Relaxed structures from a DFT study of gaseous HfCl3(dmp); name: trichloro(3-dimethylaminopropyl)hafnium

They can include metastable forms and fragments. An ion may have rearranged or come apart. Learned potentials proposed many of the starting structures.

The neutral form of HfCl3(dmp) (5 C, 3 Cl, 12 H, 1 Hf and 1 N atoms, singlet), relaxed in ωB97X-D3(BJ):
22
pbc="F F F"
Hf 1.322 1.043 1.026
Cl 3.575 1.59 1.453
Cl 0.407 3.124 0.392
Cl 0.773 0.128 3.15
C 1.877 -0.083 -0.809
C 0.704 -0.633 -1.634
C -0.602 0.02 -1.191
N -0.709 -0.014 0.293
C -0.756 -1.417 0.76
C -1.939 0.672 0.733
H 2.374 0.749 -1.35
H 2.674 -0.829 -0.655
H 0.83 -0.459 -2.716
H 0.628 -1.725 -1.518
H -0.619 1.081 -1.489
H -1.49 -0.468 -1.634
H 0.223 -1.899 0.643
H -1.02 -1.437 1.823
H -1.507 -1.983 0.181
H -1.964 1.687 0.319
H -2.832 0.118 0.394
H -1.949 0.734 1.83

The cation of HfCl3(dmp) (5 C, 3 Cl, 12 H, 1 Hf and 1 N atoms, charge +1, doublet), relaxed in ωB97X-D3(BJ):
22
pbc="F F F"
Hf 1.114 0.953 1.29
Cl 3.083 -0.209 1.611
Cl 1.214 3.169 0.674
Cl 0.185 0.951 3.397
C 1.857 0.357 -1.31
C 0.745 -0.543 -1.725
C -0.602 -0.083 -1.186
N -0.648 -0.073 0.313
C -0.596 -1.461 0.855
C -1.921 0.587 0.732
H 1.739 1.441 -1.449
H 2.886 -0.014 -1.302
H 0.684 -0.524 -2.833
H 0.958 -1.592 -1.47
H -0.809 0.946 -1.519
H -1.423 -0.723 -1.549
H 0.372 -1.93 0.623
H -0.727 -1.433 1.945
H -1.4 -2.07 0.413
H -1.898 1.647 0.443
H -2.77 0.096 0.231
H -2.043 0.508 1.818

The anion of HfCl3(dmp) (5 C, 3 Cl, 12 H, 1 Hf and 1 N atoms, charge -1, doublet), relaxed in ωB97X-D3(BJ):
22
pbc="F F F"
Hf 0.054 -1.113 1.719
Cl -0.068 -3.36 0.664
Cl 2.495 -0.564 1.65
Cl -1.19 -1.642 3.738
C -0.635 1.07 1.739
C -0.585 1.777 0.378
C 0.43 1.12 -0.555
N 0.228 -0.342 -0.647
C 1.307 -0.942 -1.443
C -1.058 -0.654 -1.282
H 0.119 1.511 2.427
H -1.611 1.224 2.23
H -1.582 1.755 -0.096
H -0.321 2.852 0.444
H 0.393 1.561 -1.576
H 1.445 1.27 -0.157
H 1.178 -2.033 -1.46
H 2.273 -0.713 -0.977
H 1.291 -0.551 -2.481
H -1.884 -0.297 -0.655
H -1.152 -1.744 -1.376
H -1.127 -0.187 -2.287

The neutral form of HfCl2(dmp) (5 C, 2 Cl, 12 H, 1 Hf and 1 N atoms, doublet), relaxed in ωB97X-D3(BJ):
21
pbc="F F F"
Hf 1.675 -1.145 -0.13
Cl 1.339 -2.142 -2.284
Cl 3.317 -2.294 1.118
C 1.757 0.921 0.759
C 0.39 1.607 0.874
C -0.715 0.556 0.893
N -0.562 -0.385 -0.249
C -1.558 -1.466 -0.157
C -0.723 0.335 -1.53
H 2.542 1.613 0.412
H 2.085 0.604 1.775
H 0.228 2.295 0.029
H 0.288 2.229 1.781
H -1.728 0.999 0.867
H -0.64 -0.047 1.814
H -1.394 -2.183 -0.973
H -1.442 -1.988 0.803
H -2.584 -1.062 -0.226
H -1.626 0.971 -1.504
H -0.804 -0.39 -2.347
H 0.153 0.972 -1.724

The cation of HfCl2(dmp) (5 C, 2 Cl, 12 H, 1 Hf and 1 N atoms, charge +1, singlet), relaxed in ωB97X-D3(BJ):
21
pbc="F F F"
Hf -0.851 0.011 1.594
Cl -2.684 1.365 1.914
Cl -0.673 -1.975 2.754
C 1.002 1.087 1.772
C 1.684 0.382 0.567
C 0.852 0.491 -0.718
N -0.464 -0.238 -0.578
C -0.301 -1.688 -0.882
C -1.509 0.351 -1.458
H 1.572 0.934 2.702
H 0.914 2.173 1.598
H 1.885 -0.681 0.797
H 2.676 0.817 0.369
H 1.382 0.091 -1.596
H 0.618 1.547 -0.918
H 0.495 -2.121 -0.262
H -0.04 -1.815 -1.944
H -1.242 -2.219 -0.677
H -1.671 1.405 -1.193
H -2.451 -0.201 -1.33
H -1.192 0.284 -2.51

The anion of HfCl2(dmp) (5 C, 2 Cl, 12 H, 1 Hf and 1 N atoms, charge -1, singlet), relaxed in ωB97X-D3(BJ):
21
pbc="F F F"
Hf 1.739 -1.18 -0.132
Cl 0.928 -2.715 -1.891
Cl 4.025 -1.718 0.423
C 1.704 0.808 0.94
C 0.401 1.601 0.912
C -0.768 0.624 0.836
N -0.592 -0.353 -0.26
C -1.64 -1.375 -0.172
C -0.642 0.317 -1.567
H 2.601 1.437 0.798
H 1.812 0.318 1.942
H 0.377 2.28 0.042
H 0.236 2.25 1.797
H -1.745 1.139 0.712
H -0.808 0.041 1.77
H -1.511 -2.104 -0.981
H -1.538 -1.906 0.786
H -2.646 -0.912 -0.239
H -1.536 0.968 -1.643
H -0.664 -0.442 -2.359
H 0.268 0.921 -1.712
